Relaxed surfaces of CaNi4O8 (R-3m)

Miller indices refer to the conventional cell with roughly a = 5.7 Å, c = 16.7 Å. A slab's termination, or an adsorbate's site, needn't be the most stable one. Unless it was free, the lattice is the bulk crystal's, which may come from another functional.

A (01-12) slab (6 Ca, 24 Ni and 48 O atoms), relaxed in r2SCAN+rVV10+U with the first 26 atoms held:
78
Lattice="6.4345 0 0 0 11.2928 0 0 0 26.0237" pbc="T T F"
O 5.994 1.321 11.726
O 5.994 4.325 11.726
O 5.994 6.968 11.726
O 5.994 9.971 11.726
Ca 1.48 0 11.969
Ni 4.697 0 11.969
Ni 4.697 2.823 11.969
Ca 1.48 5.646 11.969
Ni 4.697 5.646 11.969
Ni 4.697 8.47 11.969
O 3.4 1.321 12.213
O 3.4 4.325 12.213
O 3.4 6.968 12.213
O 3.4 9.971 12.213
O 4.692 0 13.857
O 4.692 5.646 13.857
O 4.676 2.823 13.969
O 4.676 8.47 13.969
Ni 3.458 1.412 14.077
Ni 3.458 4.235 14.077
Ni 3.458 7.058 14.077
Ni 3.458 9.881 14.077
O 2.24 0 14.186
O 2.24 5.646 14.186
O 2.225 2.823 14.298
O 2.225 8.47 14.298
O 1.994 1.445 7.456
O 1.995 4.202 7.463
O 1.994 7.091 7.457
O 1.995 9.848 7.463
Ni 0.849 0.001 7.774
Ni 0.808 2.822 7.784
Ni 0.849 5.647 7.774
Ni 0.808 8.468 7.784
Ca 3.777 2.82 7.905
Ca 3.777 8.467 7.905
O 5.971 1.419 7.981
O 5.974 4.227 7.98
O 5.971 7.065 7.981
O 5.974 9.873 7.98
O 0.756 -0.001 9.766
O 0.739 2.823 9.791
O 0.756 5.646 9.766
O 0.739 8.469 9.791
Ni 5.967 1.406 9.87
O 4.747 2.823 9.947
Ni 5.967 4.24 9.87
Ni 5.967 7.052 9.87
O 4.747 8.47 9.947
Ni 5.967 9.886 9.87
O 4.712 0 10.073
O 4.712 5.646 10.073
O 3.499 1.479 15.928
O 3.448 4.182 15.947
O 3.499 7.125 15.928
O 3.448 9.828 15.947
Ni 2.179 2.794 16.139
Ni 2.151 5.625 16.108
Ni 2.179 8.44 16.139
Ni 2.151 11.272 16.108
O 0.926 1.442 16.224
O 0.925 7.088 16.223
Ca 5.375 2.789 16.335
O 0.866 4.084 16.262
Ca 5.375 8.436 16.334
O 0.866 9.731 16.263
O 2.211 2.782 17.982
O 2.191 5.604 17.95
O 2.211 8.428 17.982
O 2.192 11.251 17.951
Ni 0.991 1.376 18.248
Ni 0.978 4.202 18.21
Ni 0.99 7.022 18.247
Ni 0.979 9.848 18.21
O 6.284 2.781 18.524
O 6.273 5.603 18.51
O 6.284 8.428 18.523
O 6.277 11.25 18.516

A (01-18) slab (12 Ca, 48 Ni and 96 O atoms, net moment 2 μB), relaxed in r2SCAN+rVV10+U:
156
Lattice="11.2928 0 0 5.6464 14.1708 0 0 0 26.5058" pbc="T T F"
O 7.197 12.064 8.077
O 9.977 12.056 8.077
O 12.844 12.064 8.077
O 15.623 12.056 8.077
Ni 8.597 10.905 8.609
Ni 14.243 10.905 8.609
Ni 5.765 10.972 8.624
Ni 11.411 10.972 8.624
O 7.228 7.132 8.7
O 12.875 7.132 8.701
Ca 6.096 5.332 8.768
Ca 11.742 5.332 8.768
O 4.706 7.035 8.839
O 10.353 7.035 8.839
Ni 5.878 8.303 8.786
Ni 11.525 8.303 8.786
O 0.103 0.15 8.906
O 2.945 0.12 8.922
O 5.75 0.15 8.906
O 8.592 0.12 8.922
O 4.435 9.734 8.99
O 7.096 9.74 8.978
O 10.081 9.734 8.99
O 12.742 9.739 8.978
Ni 7.181 13.221 9.508
Ni 9.988 13.215 9.523
Ni 12.827 13.221 9.508
Ni 15.635 13.215 9.523
O 4.317 2.409 9.808
O 9.963 2.409 9.809
O 1.356 2.536 9.774
O 7.003 2.536 9.774
Ca 8.691 8.095 10.13
Ca 14.337 8.095 10.13
O 5.771 12.192 10.185
O 8.578 12.194 10.187
O 11.417 12.192 10.185
O 14.224 12.194 10.187
Ni 2.895 1.298 10.372
Ni 5.72 1.321 10.362
Ni 8.542 1.298 10.372
Ni 11.366 1.321 10.362
O 2.857 4.638 10.794
O 5.686 4.566 10.808
O 8.504 4.638 10.794
O 11.332 4.566 10.808
O 4.44 0.147 11.02
O 10.086 0.147 11.02
O 1.464 0.232 10.974
O 7.111 0.232 10.974
Ni 1.451 3.512 11.346
Ni 4.275 3.505 11.332
Ni 7.098 3.512 11.346
Ni 9.921 3.505 11.333
O 4.223 6.885 11.785
O 7.217 6.893 11.757
O 9.87 6.885 11.785
O 12.863 6.894 11.758
O 2.865 2.41 11.886
O 5.688 2.404 11.893
O 8.511 2.41 11.886
O 11.335 2.404 11.893
Ni 2.884 5.736 12.349
Ni 8.53 5.736 12.349
Ni 5.716 5.733 12.438
Ni 11.362 5.733 12.438
Ca 5.751 12.939 12.351
Ca 11.398 12.939 12.351
O 8.548 9.005 12.539
O 14.194 9.005 12.54
O 5.71 9.12 12.674
O 11.357 9.12 12.675
O 4.198 4.511 12.898
O 7.224 4.514 12.928
O 9.845 4.511 12.898
O 12.871 4.513 12.928
Ni 7.128 8.004 13.245
Ni 12.775 8.004 13.246
Ni 4.305 8 13.267
Ni 9.952 8 13.267
O 7.02 11.494 13.615
O 10.048 11.491 13.586
O 12.667 11.493 13.616
O 15.693 11.491 13.586
O 2.887 6.884 13.839
O 8.534 6.885 13.838
O 5.724 6.999 13.972
O 11.37 6.999 13.972
Ni 8.539 10.27 14.072
Ni 14.186 10.27 14.073
Ca 2.926 3.065 14.163
Ca 8.572 3.067 14.164
Ni 5.706 10.269 14.164
Ni 11.353 10.268 14.165
O 5.686 13.596 14.63
O 8.509 13.599 14.62
O 11.333 13.596 14.63
O 14.156 13.599 14.621
O 7.047 9.12 14.726
O 12.694 9.12 14.728
O 4.395 9.109 14.756
O 10.041 9.109 14.756
Ni 7.097 12.498 15.182
Ni 9.919 12.493 15.168
Ni 12.743 12.498 15.183
Ni 15.566 12.493 15.168
O 4.285 1.601 15.536
O 9.931 1.602 15.537
O 1.615 1.685 15.49
O 7.261 1.686 15.491
O 5.679 11.366 15.72
O 8.509 11.437 15.704
O 11.325 11.366 15.721
O 14.155 11.437 15.706
Ni 5.717 0.536 16.14
Ni 11.364 0.536 16.14
Ni 2.895 0.512 16.15
Ni 8.541 0.512 16.151
O 2.945 3.811 16.327
O 5.752 3.81 16.326
O 8.591 3.813 16.329
O 11.4 3.809 16.325
Ca 5.873 7.907 16.383
Ca 11.518 7.906 16.381
O 9.824 13.469 16.739
O 15.471 13.47 16.74
O 7.139 13.595 16.705
O 12.785 13.596 16.706
Ni 1.518 2.788 16.988
Ni 4.355 2.782 17.004
Ni 7.163 2.788 16.989
Ni 10.002 2.783 17.004
O 4.27 6.262 17.532
O 7.255 6.271 17.535
O 9.919 6.259 17.53
O 12.907 6.272 17.517
O 2.925 1.683 17.605
O 5.766 1.71 17.588
O 8.571 1.684 17.605
O 11.413 1.71 17.587
Ni 8.707 7.696 17.739
Ni 14.35 7.7 17.73
O 7.544 8.972 17.658
O 13.182 8.969 17.673
Ca 8.941 10.67 17.738
Ca 14.582 10.666 17.74
O 4.411 8.862 17.817
O 10.063 8.862 17.826
Ni 2.938 5.032 17.887
Ni 8.584 5.03 17.893
Ni 5.77 5.097 17.906
Ni 11.422 5.099 17.903
O 4.369 3.939 18.435
O 7.15 3.944 18.438
O 10.02 3.939 18.435
O 12.801 3.945 18.436

A (01-15) slab (4 Ca, 16 Ni and 32 O atoms, net moment 2 μB), relaxed in r2SCAN+rVV10+U with the first 22 atoms held:
52
Lattice="5.6464 0 0 2.8232 9.8588 0 0 0 25.4075" pbc="T T F"
Ca 2.823 1.774 10.684
Ni 4.235 6.704 10.684
Ni 7.058 6.704 10.684
O 5.646 7.913 11.012
O 2.823 7.851 11.106
O 1.502 3.406 11.725
O 4.145 3.406 11.725
Ni 2.823 4.682 12.06
Ni 5.646 4.682 12.06
O 4.145 5.959 12.394
O 7.148 5.959 12.394
O 2.823 1.514 13.013
O 5.646 1.452 13.107
Ni 1.412 2.661 13.436
Ni 4.235 2.661 13.436
Ca 2.823 7.591 13.436
O 2.823 3.871 13.764
O 5.646 3.809 13.858
O 4.145 9.222 14.477
O 7.148 9.222 14.477
Ni 2.823 0.64 14.811
Ni 5.646 0.64 14.811
O 5.646 9.604 7.719
O 2.823 9.641 7.752
Ni 1.402 1.006 8.042
Ni 4.244 1.006 8.042
O 5.646 2.209 8.111
Ca 5.646 5.822 8.154
O 2.823 2.166 8.334
O 4.299 7.439 8.95
O 6.994 7.439 8.95
Ni 5.646 8.753 9.343
Ni 2.823 8.793 9.393
O 1.511 0.058 9.851
O 4.136 0.058 9.851
O 2.823 5.485 10.347
O 5.646 5.55 10.271
O 1.339 1.909 15.147
O 4.308 1.909 15.147
O 2.823 7.3 15.701
O 5.646 7.328 15.682
Ca 5.646 3.699 16.244
Ni 4.231 8.435 16.159
Ni 7.061 8.435 16.159
O 5.646 9.645 16.472
O 2.823 9.669 16.498
O 4.268 5.156 17.239
O 7.025 5.156 17.239
Ni 2.823 6.316 17.442
Ni 5.646 6.374 17.463
O 4.222 7.57 17.784
O 7.071 7.57 17.784

A (0001) slab (4 Ca, 16 Ni and 32 O atoms), relaxed in r2SCAN+rVV10+U:
52
Lattice="5.6464 0 0 0 9.7798 0 0 0 26.1151" pbc="T T F"
Ca 2.823 4.97 7.802
O 0 3.241 9.269
O 2.823 3.416 9.27
O 1.49 5.763 9.259
O 4.157 5.763 9.259
O 0 8.338 9.336
O 1.416 0.848 9.366
O 4.231 0.848 9.366
O 2.823 8.221 9.35
Ni 0 1.66 10.264
Ni 2.823 1.656 10.328
Ni 1.406 4.124 10.278
Ni 4.24 4.124 10.278
Ni 0 6.595 10.318
Ni 2.823 6.605 10.303
Ni 1.412 9.027 10.31
Ni 4.234 9.027 10.31
O 1.378 2.482 11.247
O 4.268 2.482 11.247
O 0 0.059 11.256
O 0 4.798 11.269
O 2.823 5.011 11.264
O 1.505 7.44 11.302
O 4.142 7.44 11.302
O 2.823 9.719 11.343
Ca 0 3.245 13.037
Ca 2.823 8.165 13.079
O 0 1.691 14.772
O 1.319 3.97 14.813
O 4.328 3.97 14.813
O 2.823 6.611 14.846
O 2.823 1.571 14.859
O 0 6.398 14.851
O 1.445 8.928 14.868
O 4.201 8.928 14.868
Ni 1.411 2.382 15.805
Ni 4.235 2.382 15.805
Ni 0 4.804 15.812
Ni 2.823 4.815 15.797
Ni 1.417 7.286 15.837
Ni 4.23 7.286 15.837
Ni 0 9.753 15.787
Ni 2.823 9.75 15.852
O 1.407 0.782 16.749
O 4.239 0.782 16.749
O 2.823 3.072 16.779
O 0 3.188 16.765
O 0 7.994 16.845
O 2.823 8.169 16.846
O 1.334 5.647 16.856
O 4.313 5.647 16.856
Ca 0 6.44 18.313

A (01-15) slab (4 Ca, 16 Ni and 32 O atoms), relaxed in r2SCAN+rVV10+U with the first 19 atoms held:
52
Lattice="5.6464 0 0 2.8232 9.8588 0 0 0 26.0263" pbc="T T F"
O 2.823 1.514 11.549
O 5.646 1.452 11.644
Ni 1.412 2.661 11.972
Ni 4.235 2.661 11.972
Ca 2.823 7.591 11.972
O 2.823 3.871 12.3
O 5.646 3.809 12.394
O 4.145 9.222 13.013
O 7.148 9.222 13.013
Ni 2.823 0.64 13.348
Ni 5.646 0.64 13.348
O 1.321 1.917 13.682
O 4.325 1.917 13.682
O 2.823 7.33 14.301
O 5.646 7.268 14.395
Ca 5.646 3.548 14.723
Ni 4.235 8.478 14.723
Ni 7.058 8.478 14.723
O 2.823 9.687 15.052
O 7.103 7.611 7.676
Ni 5.841 8.889 8.101
Ni 2.85 9.048 8.133
O 1.613 0.154 8.245
O 4.213 0.381 8.156
O 2.867 5.494 8.973
O 5.696 5.507 9.016
Ca 2.797 1.78 9.155
Ni 4.286 6.678 9.345
Ni 7.109 6.722 9.301
O 2.894 7.874 9.7
O 5.662 7.854 9.676
O 4.155 3.401 10.27
O 1.449 3.469 10.277
Ni 2.844 4.682 10.64
Ni 5.662 4.702 10.689
O 7.193 5.939 11.037
O 4.196 5.823 11.14
O 5.646 9.624 15.123
O 4.334 5.262 15.559
O 6.965 5.265 15.559
Ni 2.824 6.401 16.019
Ni 5.647 6.448 16.064
O 4.303 7.74 16.448
O 6.988 7.745 16.449
O 2.823 3.072 16.966
O 5.647 3.182 17.094
Ca 5.644 9.519 17.288
Ni 1.391 4.343 17.355
Ni 4.257 4.343 17.354
O 2.821 1.869 17.627
O 2.825 5.528 17.662
O 5.648 5.612 17.711

A (10-11) slab (4 Ca, 16 Ni and 32 O atoms, net moment 2.1 μB), relaxed in r2SCAN+rVV10+U with the first 30 atoms held:
52
Lattice="5.6464 0 0 2.8232 5.7821 0 0 0 33.6032" pbc="T T F"
O 4.325 4.249 12.018
O 6.968 4.249 12.018
O 2.823 0.549 12.202
O 5.646 0.62 12.289
Ca 5.646 2.757 13.252
Ni 4.235 5.648 13.252
Ni 7.058 5.648 13.252
O 5.646 4.894 14.214
O 2.823 4.964 14.302
O 1.321 1.265 14.485
O 4.325 1.265 14.485
Ni 2.823 0.555 15.598
Ni 5.646 0.555 15.598
O 4.145 5.627 16.71
O 7.148 5.627 16.71
O 5.646 1.928 16.893
O 2.823 1.999 16.981
Ni 1.412 1.244 17.943
Ni 4.235 1.244 17.943
Ca 2.823 4.135 17.943
O 5.646 0.49 18.906
O 2.823 0.561 18.994
O 1.502 2.644 19.177
O 4.145 2.644 19.177
Ni 2.823 1.934 20.289
Ni 5.646 1.934 20.289
O 1.502 1.224 21.402
O 4.145 1.224 21.402
O 2.823 3.306 21.585
O 5.646 3.377 21.673
O 2.823 5.337 7.535
O 5.646 5.394 7.553
Ni 4.236 4.617 8.454
Ni 7.057 4.617 8.454
Ca 2.823 1.502 8.874
O 2.823 3.677 9.271
O 5.646 3.77 9.454
O 1.489 0.072 9.953
O 4.157 0.072 9.953
Ni 2.823 4.969 10.894
Ni 5.646 5.003 10.902
Ni 1.413 2.615 22.634
Ni 4.233 2.615 22.634
Ca 5.646 5.51 22.639
O 2.823 1.877 23.62
O 5.646 1.888 23.603
O 4.248 4.014 23.877
O 7.045 4.014 23.877
Ni 5.646 3.331 24.987
Ni 2.823 3.369 24.991
O 1.445 2.95 26.06
O 4.201 2.95 26.06

A (0001) slab (6 Ca, 24 Ni and 48 O atoms), relaxed in r2SCAN+rVV10+U with the first 28 atoms held:
78
Lattice="5.6464 0 0 0 9.7798 0 0 0 31.6627" pbc="T T F"
Ca 0 3.26 13.058
Ca 2.823 8.15 13.058
O 0 1.734 14.836
O 1.321 4.023 14.836
O 4.325 4.023 14.836
O 2.823 6.624 14.836
O 1.502 8.913 14.836
O 4.145 8.913 14.836
O 2.823 1.63 14.88
O 0 6.52 14.88
Ni 0 0 15.831
Ni 2.823 0 15.831
Ni 1.412 2.445 15.831
Ni 4.235 2.445 15.831
Ni 0 4.89 15.831
Ni 2.823 4.89 15.831
Ni 1.412 7.335 15.831
Ni 4.235 7.335 15.831
O 1.502 0.867 16.826
O 4.145 0.867 16.826
O 2.823 3.156 16.826
O 0 3.26 16.783
O 1.321 5.757 16.826
O 4.325 5.757 16.826
O 0 8.046 16.826
O 2.823 8.15 16.783
Ca 2.823 1.63 18.605
Ca 0 6.52 18.605
Ca 2.823 4.955 7.797
O 1.49 5.761 9.246
O 4.157 5.761 9.246
O 0 3.244 9.282
O 2.823 3.415 9.281
O 2.823 8.226 9.335
O 0 8.345 9.321
O 1.416 0.858 9.37
O 4.231 0.858 9.37
Ni 0 1.663 10.274
Ni 2.823 1.66 10.34
Ni 1.406 4.127 10.284
Ni 4.24 4.127 10.284
Ni 0 6.595 10.297
Ni 2.823 6.607 10.286
Ni 1.412 9.03 10.299
Ni 4.235 9.03 10.299
O 0 0.055 11.252
O 1.377 2.482 11.265
O 4.27 2.482 11.265
O 0 4.805 11.274
O 2.823 5.02 11.259
O 1.501 7.438 11.28
O 4.145 7.438 11.28
O 2.823 9.716 11.334
O 2.823 0.064 20.328
O 1.501 2.342 20.383
O 4.145 2.342 20.383
O 2.823 4.76 20.403
O 0 4.975 20.389
O 1.377 7.298 20.398
O 4.27 7.298 20.398
O 0 9.725 20.411
Ni 2.823 8.12 21.323
Ni 1.412 0.75 21.364
Ni 4.235 0.75 21.364
Ni 0 3.185 21.365
Ni 2.823 3.173 21.377
Ni 1.406 5.653 21.378
Ni 4.24 5.653 21.378
Ni 0 8.117 21.388
O 0 1.435 22.342
O 2.823 1.554 22.328
O 1.416 8.922 22.293
O 4.231 8.922 22.293
O 1.49 4.019 22.417
O 4.157 4.019 22.417
O 2.823 6.365 22.382
O 0 6.536 22.38
Ca 2.823 4.825 23.865

A (01-18) slab (18 Ca, 72 Ni and 144 O atoms, net moment 2 μB), relaxed in r2SCAN+rVV10+U with the first 82 atoms held:
234
Lattice="11.2928 0 0 5.6464 14.1708 0 0 0 32.2487" pbc="T T F"
Ni 4.235 7.991 13.253
Ni 7.058 7.991 13.253
Ni 9.881 7.991 13.253
Ni 12.704 7.991 13.253
O 6.968 11.429 13.634
O 9.971 11.429 13.634
O 12.614 11.429 13.634
O 15.618 11.429 13.634
O 2.823 6.869 13.81
O 8.47 6.869 13.81
O 5.646 6.948 13.89
O 11.293 6.948 13.89
Ca 2.823 3.156 14.21
Ca 8.47 3.156 14.21
Ni 5.646 10.241 14.21
Ni 8.47 10.241 14.21
Ni 11.293 10.241 14.21
Ni 14.116 10.241 14.21
O 5.646 13.535 14.53
O 11.293 13.535 14.53
O 8.47 13.614 14.61
O 14.116 13.614 14.61
O 4.325 9.054 14.786
O 6.968 9.054 14.786
O 9.971 9.054 14.786
O 12.614 9.054 14.786
Ni 7.058 12.491 15.167
Ni 9.881 12.491 15.167
Ni 12.704 12.491 15.167
Ni 15.528 12.491 15.167
O 1.502 1.757 15.548
O 4.145 1.757 15.548
O 7.148 1.757 15.548
O 9.791 1.757 15.548
O 5.646 11.369 15.724
O 11.293 11.369 15.724
O 8.47 11.448 15.804
O 14.116 11.448 15.804
Ni 2.823 0.57 16.124
Ni 5.646 0.57 16.124
Ni 8.47 0.57 16.124
Ni 11.293 0.57 16.124
Ca 5.646 7.656 16.124
Ca 11.293 7.656 16.124
O 2.823 3.863 16.444
O 8.47 3.863 16.444
O 5.646 3.943 16.525
O 11.293 3.943 16.525
O 7.148 13.554 16.7
O 9.791 13.554 16.7
O 12.795 13.554 16.7
O 15.437 13.554 16.7
Ni 1.412 2.82 17.082
Ni 4.235 2.82 17.082
Ni 7.058 2.82 17.082
Ni 9.881 2.82 17.082
O 4.325 6.257 17.463
O 6.968 6.257 17.463
O 9.971 6.257 17.463
O 12.614 6.257 17.463
O 2.823 1.697 17.638
O 8.47 1.697 17.638
O 5.646 1.776 17.719
O 11.293 1.776 17.719
Ni 2.823 5.07 18.039
Ni 5.646 5.07 18.039
Ni 8.47 5.07 18.039
Ni 11.293 5.07 18.039
Ca 8.47 12.155 18.039
Ca 14.116 12.155 18.039
O 5.646 8.363 18.359
O 8.47 8.442 18.439
O 11.293 8.363 18.359
O 14.116 8.442 18.439
O 4.325 3.882 18.615
O 6.968 3.882 18.615
O 9.971 3.882 18.615
O 12.614 3.882 18.615
Ni 4.235 7.32 18.996
Ni 7.058 7.32 18.996
Ni 9.881 7.32 18.996
Ni 12.704 7.32 18.996
O 7.123 12.067 8.05
O 9.9 12.059 8.049
O 12.77 12.067 8.05
O 15.547 12.059 8.049
Ni 8.521 10.904 8.571
Ni 14.167 10.904 8.571
Ni 5.689 10.97 8.581
Ni 11.335 10.97 8.581
Ca 5.999 5.333 8.731
Ca 11.646 5.333 8.731
O 7.141 7.125 8.683
O 12.787 7.125 8.683
O 4.617 7.04 8.812
O 10.263 7.04 8.812
Ni 5.795 8.302 8.755
Ni 11.441 8.302 8.755
O 2.871 0.108 8.928
O 5.675 0.136 8.909
O 8.517 0.108 8.928
O 11.321 0.136 8.909
O 4.359 9.732 8.947
O 7.019 9.734 8.932
O 10.005 9.732 8.947
O 12.666 9.734 8.932
Ni 7.106 13.205 9.498
Ni 9.914 13.198 9.514
Ni 12.752 13.205 9.498
Ni 15.56 13.198 9.514
O 4.235 2.376 9.817
O 9.882 2.376 9.817
O 1.285 2.501 9.778
O 6.931 2.501 9.778
Ca 8.602 8.114 10.097
Ca 14.248 8.114 10.097
O 5.696 12.164 10.155
O 8.503 12.169 10.166
O 11.342 12.164 10.155
O 14.15 12.169 10.166
Ni 2.82 1.273 10.391
Ni 5.645 1.294 10.371
Ni 8.466 1.273 10.391
Ni 11.291 1.294 10.371
O 5.606 4.539 10.759
O 11.253 4.539 10.759
O 2.78 4.624 10.765
O 8.427 4.624 10.765
O 4.369 0.111 11.024
O 10.016 0.111 11.024
O 1.388 0.201 10.979
O 7.035 0.201 10.979
Ni 4.195 3.49 11.321
Ni 7.022 3.499 11.329
Ni 9.842 3.49 11.321
Ni 12.668 3.499 11.329
O 4.14 6.909 11.743
O 7.15 6.923 11.727
O 9.787 6.909 11.743
O 12.796 6.923 11.727
O 2.785 2.41 11.901
O 5.613 2.396 11.891
O 8.431 2.41 11.901
O 11.26 2.396 11.891
Ni 2.808 5.744 12.306
Ni 5.638 5.737 12.345
Ni 8.454 5.744 12.306
Ni 11.284 5.737 12.345
Ca 5.676 12.852 12.342
Ca 11.323 12.852 12.342
O 8.471 9.018 12.597
O 14.118 9.018 12.597
O 5.645 9.115 12.698
O 11.292 9.115 12.698
O 4.122 4.526 12.865
O 7.14 4.537 12.889
O 9.768 4.526 12.865
O 12.787 4.537 12.889
O 7.139 10.775 19.361
O 9.766 10.786 19.384
O 12.786 10.774 19.361
O 15.413 10.786 19.385
O 5.645 6.196 19.55
O 11.292 6.196 19.551
O 2.825 6.293 19.652
O 8.471 6.293 19.652
Ca 5.676 2.459 19.906
Ca 11.322 2.459 19.907
Ni 5.638 9.574 19.903
Ni 8.454 9.568 19.943
Ni 11.284 9.574 19.903
Ni 14.1 9.568 19.943
O 5.611 12.914 20.358
O 8.429 12.903 20.351
O 11.258 12.914 20.357
O 14.076 12.903 20.351
O 4.141 8.403 20.505
O 7.151 8.387 20.522
O 9.787 8.403 20.505
O 12.797 8.388 20.523
Ni 7.02 11.813 20.921
Ni 9.84 11.821 20.929
Ni 12.666 11.813 20.921
Ni 15.487 11.821 20.93
O 4.367 1.028 21.221
O 10.013 1.029 21.222
O 1.385 0.941 21.267
O 7.031 0.941 21.267
O 8.425 10.687 21.485
O 14.071 10.687 21.485
O 5.605 10.772 21.491
O 11.252 10.772 21.49
Ni 5.643 14.018 21.876
Ni 8.465 14.04 21.856
Ni 11.289 14.017 21.876
Ni 14.111 14.04 21.856
O 2.855 3.143 22.081
O 5.693 3.147 22.092
O 8.501 3.143 22.082
O 11.339 3.149 22.093
Ca 2.958 7.194 22.149
Ca 8.606 7.196 22.152
O 9.881 12.936 22.432
O 15.527 12.936 22.433
O 6.93 12.812 22.472
O 12.576 12.812 22.471
Ni 1.457 2.107 22.748
Ni 4.266 2.112 22.732
Ni 7.103 2.107 22.748
Ni 9.911 2.113 22.732
O 2.869 1.029 23.315
O 5.673 1.004 23.337
O 8.515 1.029 23.315
O 11.319 1.005 23.338
O 4.361 5.581 23.296
O 7.016 5.574 23.315
O 10.002 5.58 23.313
O 12.666 5.571 23.31
O 4.621 8.272 23.436
O 10.276 8.275 23.423
Ni 5.795 7.009 23.496
Ni 11.446 7.005 23.505
Ca 6.013 9.974 23.514
Ca 11.665 9.976 23.512
O 7.146 8.177 23.57
O 12.798 8.177 23.579
Ni 5.685 4.341 23.665
Ni 11.331 4.339 23.669
Ni 2.876 4.407 23.676
Ni 8.517 4.405 23.68
O 1.476 3.244 24.197
O 4.254 3.25 24.198
O 7.119 3.243 24.198
O 9.896 3.249 24.2

A (01-12) slab (6 Ca, 24 Ni and 48 O atoms), relaxed in r2SCAN+rVV10+U with the first 26 atoms held:
78
Lattice="6.4345 0 0 0 11.2928 0 0 0 26.0237" pbc="T T F"
O 5.994 1.321 11.726
O 5.994 4.325 11.726
O 5.994 6.968 11.726
O 5.994 9.971 11.726
Ca 1.48 0 11.969
Ni 4.697 0 11.969
Ni 4.697 2.823 11.969
Ca 1.48 5.646 11.969
Ni 4.697 5.646 11.969
Ni 4.697 8.47 11.969
O 3.4 1.321 12.213
O 3.4 4.325 12.213
O 3.4 6.968 12.213
O 3.4 9.971 12.213
O 4.692 0 13.857
O 4.692 5.646 13.857
O 4.676 2.823 13.969
O 4.676 8.47 13.969
Ni 3.458 1.412 14.077
Ni 3.458 4.235 14.077
Ni 3.458 7.058 14.077
Ni 3.458 9.881 14.077
O 2.24 0 14.186
O 2.24 5.646 14.186
O 2.225 2.823 14.298
O 2.225 8.47 14.298
O 1.994 1.445 7.456
O 1.995 4.202 7.463
O 1.994 7.091 7.456
O 1.995 9.848 7.463
Ni 0.849 0.001 7.774
Ni 0.808 2.822 7.783
Ni 0.849 5.647 7.774
Ni 0.808 8.469 7.784
Ca 3.777 2.82 7.905
Ca 3.777 8.467 7.905
O 5.971 1.419 7.981
O 5.974 4.227 7.981
O 5.971 7.065 7.981
O 5.974 9.874 7.981
O 0.756 0 9.766
O 0.739 2.823 9.791
O 0.756 5.646 9.766
O 0.739 8.469 9.791
Ni 5.967 1.406 9.87
O 4.747 2.823 9.947
Ni 5.967 4.24 9.87
Ni 5.967 7.052 9.87
O 4.747 8.469 9.947
Ni 5.967 9.886 9.87
O 4.712 0 10.073
O 4.712 5.646 10.073
O 3.474 1.473 15.937
O 3.477 4.171 15.936
O 3.472 7.118 15.938
O 3.473 9.82 15.936
Ni 2.182 2.823 16.139
Ni 2.148 5.648 16.102
Ni 2.176 8.475 16.136
Ni 2.144 11.289 16.101
O 0.892 1.507 16.24
O 0.896 4.144 16.241
O 0.887 7.158 16.249
O 0.891 9.791 16.22
Ca 5.375 2.827 16.326
Ca 5.375 8.479 16.332
O 2.187 5.649 17.935
O 2.189 11.289 17.932
O 2.211 2.82 17.98
O 2.209 8.478 17.979
Ni 0.979 1.406 18.209
Ni 0.98 4.233 18.215
Ni 0.979 7.059 18.214
Ni 0.982 9.878 18.233
O 6.28 2.818 18.509
O 6.278 5.648 18.509
O 6.284 8.474 18.53
O 6.27 11.29 18.507

A (01-15) slab (4 Ca, 16 Ni and 32 O atoms, net moment 2 μB), relaxed in r2SCAN+rVV10+U with the first 22 atoms held:
52
Lattice="5.6464 0 0 2.8232 9.8588 0 0 0 25.4075" pbc="T T F"
Ca 2.823 1.774 10.684
Ni 4.235 6.704 10.684
Ni 7.058 6.704 10.684
O 5.646 7.913 11.012
O 2.823 7.851 11.106
O 1.502 3.406 11.725
O 4.145 3.406 11.725
Ni 2.823 4.682 12.06
Ni 5.646 4.682 12.06
O 4.145 5.959 12.394
O 7.148 5.959 12.394
O 2.823 1.514 13.013
O 5.646 1.452 13.107
Ni 1.412 2.661 13.436
Ni 4.235 2.661 13.436
Ca 2.823 7.591 13.436
O 2.823 3.871 13.764
O 5.646 3.809 13.858
O 4.145 9.222 14.477
O 7.148 9.222 14.477
Ni 2.823 0.64 14.811
Ni 5.646 0.64 14.811
O 5.646 9.605 7.72
O 2.823 9.641 7.752
Ni 1.402 1.006 8.043
Ni 4.244 1.006 8.043
O 5.646 2.208 8.113
Ca 5.646 5.823 8.154
O 2.823 2.167 8.336
O 4.299 7.44 8.95
O 6.994 7.44 8.95
Ni 5.646 8.753 9.343
Ni 2.823 8.794 9.394
O 1.511 0.058 9.852
O 4.135 0.058 9.852
O 2.823 5.485 10.347
O 5.646 5.55 10.271
O 1.338 1.909 15.147
O 4.308 1.909 15.147
O 2.823 7.299 15.701
O 5.646 7.328 15.681
Ca 5.646 3.697 16.244
Ni 4.231 8.435 16.158
Ni 7.061 8.435 16.158
O 5.646 9.644 16.472
O 2.823 9.669 16.497
O 4.268 5.155 17.238
O 7.025 5.155 17.238
Ni 2.823 6.315 17.441
Ni 5.646 6.372 17.46
O 4.222 7.568 17.783
O 7.07 7.568 17.783
